Relaxed structures: Fr2TaOCl5

In Fr2TaOCl5, one Cl atom in 20 (site 2 of 2) was replaced by Br or Te. All runs used one cell of 36 atoms, in which the atoms and the lattice relaxed.

Fr2TaOCl5 (I4mm), relaxed in PBEsol:
{"group": "I4mm", "cell": {"a": 7.09, "c": 10.932}, "sites": [["Cl", "2a", 0, 0, 0.4693], ["Cl", "8c", 0.2383, 0.2383, 0.2497], ["Fr", "4b", 0, 0.5, 0.499], ["O", "2a", 0, 0, 0.0692], ["Ta", "2a", 0, 0, 0.2291]]}

Fr2TaOCl5 (I4mm), relaxed in r2SCAN:
{"group": "I4mm", "cell": {"a": 7.195, "c": 11.08}, "sites": [["Cl", "2a", 0, 0, 0.4685], ["Cl", "8c", 0.236, 0.236, 0.2492], ["Fr", "4b", 0, 0.5, 0.4988], ["O", "2a", 0, 0, 0.0723], ["Ta", "2a", 0, 0, 0.2292]]}

Fr2TaOCl5 (I4mm), relaxed in r2SCAN+D3(BJ)-ATM:
{"group": "I4mm", "cell": {"a": 7.112, "c": 10.981}, "sites": [["Cl", "2a", 0, 0, 0.4701], ["Cl", "8c", 0.2385, 0.2385, 0.2493], ["Fr", "4b", 0, 0.5, 0.4989], ["O", "2a", 0, 0, 0.0705], ["Ta", "2a", 0, 0, 0.2289]]}

Br substituting for Cl (site 2 of 2) in Fr2TaOCl5 (I4mm), 1 in 20, relaxed in HSE06:
36
Lattice="-7.305 -7.305 0.0085 -7.3383 7.3383 0 0.0232 -7.3151 -11.2567" pbc="T T T"
O -7.286 -7.286 -10.403
O -7.353 -0.014 -10.398
Ta -7.286 -7.286 -8.674
Ta -7.348 -0.009 -8.67
Cl -8.983 -8.983 -8.455
Br -12.833 -5.495 -8.45
Cl -5.587 -8.982 -8.442
Cl -8.982 -5.587 -8.442
Cl -5.589 -5.589 -8.434
Cl -1.694 -5.642 -8.445
Cl -9.038 -1.7 -8.432
Cl -5.642 -1.694 -8.445
Cl -7.298 -7.298 -6.023
Cl -7.328 0.01 -6.026
Fr -3.647 -7.315 -5.634
Fr -7.315 -3.647 -5.634
Fr -0.028 -3.647 -5.629
Fr -3.647 -0.028 -5.629
O -10.974 -3.636 -4.777
O -3.641 -3.641 -4.769
Ta -10.978 -3.64 -3.048
Ta -3.649 -3.649 -3.037
Cl -9.282 -5.333 -2.818
Cl -5.344 -5.344 -2.821
Cl -5.349 -1.953 -2.815
Cl -1.952 -1.952 -2.802
Cl -12.672 -1.944 -2.818
Cl -9.281 -1.943 -2.818
Cl -9.292 1.99 -2.815
Cl -5.366 1.972 -2.83
Cl -3.65 -3.65 -0.397
Cl -10.976 -3.638 -0.399
Fr -7.327 -3.617 -0.029
Fr -10.956 0.011 -0.029
Fr -3.666 0.011 -0.013
Fr -7.327 3.672 -0.013

Br substituting for Cl (site 2 of 2) in Fr2TaOCl5 (I4mm), 1 in 20, relaxed in PBEsol:
36
Lattice="-7.0884 -7.0884 0.0054 -7.1165 7.1165 0 0.0182 -7.0983 -10.952" pbc="T T T"
O -7.078 -7.078 -10.187
O -7.115 0.001 -10.185
Ta -7.077 -7.077 -8.439
Ta -7.125 -0.008 -8.438
Cl -8.766 -8.766 -8.217
Cl -5.385 -8.757 -8.212
Cl -8.757 -5.385 -8.212
Cl -5.388 -5.388 -8.211
Cl -1.685 -5.424 -8.216
Br -12.405 -5.288 -8.216
Cl -8.808 -1.692 -8.209
Cl -5.424 -1.685 -8.216
Cl -7.083 -7.083 -5.81
Cl -7.107 0.009 -5.816
Fr -3.54 -7.094 -5.483
Fr -7.094 -3.54 -5.483
Fr -0.014 -3.54 -5.475
Fr -3.54 -0.014 -5.475
O -10.649 -3.533 -4.713
O -3.542 -3.542 -4.706
Ta -10.651 -3.534 -2.966
Ta -3.545 -3.545 -2.958
Cl -8.96 -5.222 -2.739
Cl -5.234 -5.234 -2.736
Cl -5.236 -1.855 -2.737
Cl -1.856 -1.856 -2.73
Cl -12.339 -1.843 -2.739
Cl -8.96 -1.844 -2.744
Cl -8.972 1.881 -2.737
Cl -5.251 1.866 -2.746
Cl -10.65 -3.533 -0.339
Cl -3.544 -3.544 -0.338
Fr -7.108 -3.521 -0.026
Fr -10.638 0.009 -0.026
Fr -3.558 0.008 -0.016
Fr -7.109 3.559 -0.016

Br substituting for Cl (site 2 of 2) in Fr2TaOCl5 (I4mm), 1 in 20, relaxed in r2SCAN:
36
Lattice="-7.1912 -7.1912 0.0086 -7.2322 7.2322 0 0.0271 -7.2051 -11.1056" pbc="T T T"
O -7.174 -7.174 -10.295
O -7.233 -0.001 -10.293
Ta -7.174 -7.174 -8.557
Ta -7.232 0 -8.556
Cl -8.873 -8.873 -8.34
Cl -5.472 -8.868 -8.33
Cl -8.868 -5.472 -8.33
Cl -5.476 -5.476 -8.327
Cl -1.689 -5.525 -8.336
Br -12.605 -5.373 -8.334
Cl -8.924 -1.692 -8.324
Cl -5.525 -1.689 -8.336
Cl -7.183 -7.183 -5.902
Cl -7.216 0.016 -5.907
Fr -3.586 -7.199 -5.557
Fr -7.199 -3.586 -5.557
Fr -0.023 -3.591 -5.549
Fr -3.591 -0.023 -5.549
O -10.81 -3.578 -4.746
O -3.588 -3.588 -4.734
Ta -10.813 -3.581 -3.01
Ta -3.595 -3.595 -2.995
Cl -9.112 -5.276 -2.783
Cl -5.293 -5.293 -2.78
Cl -12.508 -1.88 -2.783
Cl -9.113 -1.881 -2.788
Cl -5.295 -1.896 -2.779
Cl -1.897 -1.897 -2.767
Cl -9.129 1.937 -2.779
Cl -5.318 1.915 -2.794
Cl -10.811 -3.579 -0.356
Cl -3.595 -3.595 -0.35
Fr -7.217 -3.56 -0.028
Fr -10.793 0.015 -0.028
Fr -3.612 0.012 -0.012
Fr -7.22 3.62 -0.012

Te substituting for Cl (site 2 of 2) in Fr2TaOCl5 (I4mm), 1 in 20, spin-polarized, relaxed in HSE06:
36
Lattice="-7.3138 -7.3138 -0.0274 -7.5491 7.5491 0 0.0964 -7.4526 -11.1962" pbc="T T T"
O -7.167 -7.167 -10.376
O -14.431 -6.882 -10.403
Ta -7.27 -7.27 -8.651
Ta -7.377 0.172 -8.683
Cl -8.98 -8.98 -8.561
Cl -9.106 -1.557 -8.609
Cl -1.683 -5.819 -8.491
Cl -5.819 -1.683 -8.491
Cl -5.603 -8.989 -8.428
Cl -8.989 -5.603 -8.428
Cl -5.591 -5.591 -8.28
Te -12.811 -5.262 -7.999
Cl -7.355 -7.355 -6.006
Cl -7.373 0.176 -6.037
Fr -7.558 -3.578 -5.685
Fr -11.127 -0.009 -5.685
Fr -0.307 -3.62 -5.535
Fr -3.62 -0.307 -5.535
O -10.895 -3.346 -4.824
O -3.537 -3.537 -4.679
Ta -11.067 -3.518 -3.113
Cl -5.453 2.096 -3.078
Cl -5.393 -5.393 -2.967
Ta -3.701 -3.701 -2.961
Cl -9.405 -5.256 -2.891
Cl -12.805 -1.856 -2.891
Cl -5.42 -2.017 -2.762
Cl -9.566 2.129 -2.762
Cl -9.385 -1.836 -2.673
Cl -2.013 -2.013 -2.532
Cl -11.191 -3.642 -0.475
Cl -3.823 -3.823 -0.342
Fr -7.487 -3.726 -0.054
Fr -11.275 0.062 -0.054
Fr -3.9 0.045 -0.025
Fr -7.504 3.649 -0.025

Te substituting for Cl (site 2 of 2) in Fr2TaOCl5 (I4mm), 1 in 20, spin-polarized, relaxed in PBEsol:
36
Lattice="-7.0975 -7.0975 -0.0576 -7.299 7.299 0 0.0564 -7.2426 -10.8892" pbc="T T T"
O -14.041 -6.742 -10.275
O -7.019 -7.019 -10.166
Ta -7.172 0.127 -8.5
Ta -7.092 -7.092 -8.421
Cl -8.791 -8.791 -8.285
Cl -1.726 -5.628 -8.288
Cl -5.628 -1.726 -8.288
Cl -8.893 -1.594 -8.313
Cl -5.429 -8.8 -8.193
Cl -8.8 -5.429 -8.193
Cl -5.411 -5.411 -8.11
Te -12.41 -5.111 -7.871
Cl -7.085 0.214 -5.856
Cl -7.12 -7.12 -5.792
Fr -7.295 -3.49 -5.548
Fr -10.789 0.004 -5.548
Fr -0.26 -3.505 -5.369
Fr -3.505 -0.26 -5.369
O -10.599 -3.3 -4.785
O -3.449 -3.449 -4.62
Ta -10.743 -3.444 -3.052
Cl -5.285 -5.285 -2.865
Ta -3.603 -3.603 -2.884
Cl -5.337 1.962 -2.939
Cl -9.081 -5.167 -2.829
Cl -12.466 -1.782 -2.829
Cl -5.309 -1.919 -2.691
Cl -9.061 -1.762 -2.673
Cl -9.218 1.99 -2.691
Cl -1.919 -1.919 -2.477
Cl -10.826 -3.527 -0.434
Cl -3.698 -3.698 -0.273
Fr -7.261 -3.588 -0.075
Fr -10.887 0.038 -0.075
Fr -3.76 0.031 -0.03
Fr -7.268 3.539 -0.03

Te substituting for Cl (site 2 of 2) in Fr2TaOCl5 (I4mm), 1 in 20, spin-polarized, relaxed in r2SCAN:
36
Lattice="-7.1745 -7.1745 -0.0327 -7.4219 7.4219 0 0.0986 -7.3234 -11.0506" pbc="T T T"
O -7.107 -7.107 -10.275
O -14.248 -6.826 -10.346
Ta -7.265 0.157 -8.595
Ta -7.148 -7.148 -8.538
Cl -8.857 -8.857 -8.375
Cl -1.688 -5.688 -8.388
Cl -5.688 -1.688 -8.388
Cl -8.994 -1.572 -8.416
Cl -5.467 -8.851 -8.311
Cl -8.851 -5.467 -8.311
Cl -5.457 -5.457 -8.256
Te -12.543 -5.121 -8.029
Cl -7.174 -7.174 -5.877
Cl -7.2 0.222 -5.93
Fr -7.34 -3.502 -5.604
Fr -10.924 0.082 -5.604
Fr -0.221 -3.551 -5.454
Fr -3.551 -0.221 -5.454
O -10.791 -3.369 -4.805
O -3.525 -3.525 -4.657
Ta -10.893 -3.471 -3.077
Cl -5.333 -5.333 -2.858
Cl -9.207 -5.192 -2.853
Ta -3.643 -3.643 -2.925
Cl -12.614 -1.786 -2.853
Cl -5.417 2.005 -2.944
Cl -5.35 -1.941 -2.73
Cl -9.198 -1.776 -2.743
Cl -9.363 2.072 -2.73
Cl -1.946 -1.946 -2.56
Cl -10.952 -3.53 -0.424
Cl -3.714 -3.714 -0.286
Fr -7.349 -3.577 -0.058
Fr -10.999 0.073 -0.058
Fr -3.769 0.049 -0.027
Fr -7.373 3.653 -0.027

Te substituting for Cl (site 2 of 2) in Fr2TaOCl5 (I4mm), 1 in 20, spin-polarized, relaxed in r2SCAN+D3(BJ)-ATM:
36
Lattice="-7.0667 -7.0667 -0.0226 -7.3347 7.3347 0 0.1167 -7.218 -10.9452" pbc="T T T"
O -7.012 -7.012 -10.195
O -7.008 0.326 -10.244
Ta -7.034 -7.034 -8.456
Ta -7.172 0.163 -8.519
Cl -8.741 -8.741 -8.267
Cl -1.67 -5.583 -8.302
Cl -5.583 -1.67 -8.302
Cl -8.896 -1.561 -8.298
Cl -5.351 -8.728 -8.223
Cl -8.728 -5.351 -8.223
Cl -5.345 -5.345 -8.193
Te -12.34 -5.006 -7.979
Cl -7.089 0.246 -5.855
Cl -7.049 -7.049 -5.796
Fr -7.202 -3.435 -5.538
Fr -10.77 0.132 -5.538
Fr -0.186 -3.5 -5.406
Fr -3.5 -0.186 -5.406
O -10.669 -3.334 -4.776
O -3.499 -3.499 -4.631
Ta -10.748 -3.413 -3.044
Ta -3.591 -3.591 -2.896
Cl -5.377 1.957 -2.884
Cl -5.279 -5.279 -2.788
Cl -9.058 -5.125 -2.815
Cl -12.459 -1.723 -2.815
Cl -5.291 -1.886 -2.7
Cl -9.051 -1.716 -2.738
Cl -9.221 2.044 -2.7
Cl -1.893 -1.893 -2.561
Cl -10.792 -3.457 -0.394
Cl -3.643 -3.643 -0.254
Fr -7.244 -3.491 -0.047
Fr -10.826 0.091 -0.047
Fr -3.691 0.054 -0.027
Fr -7.281 3.644 -0.027
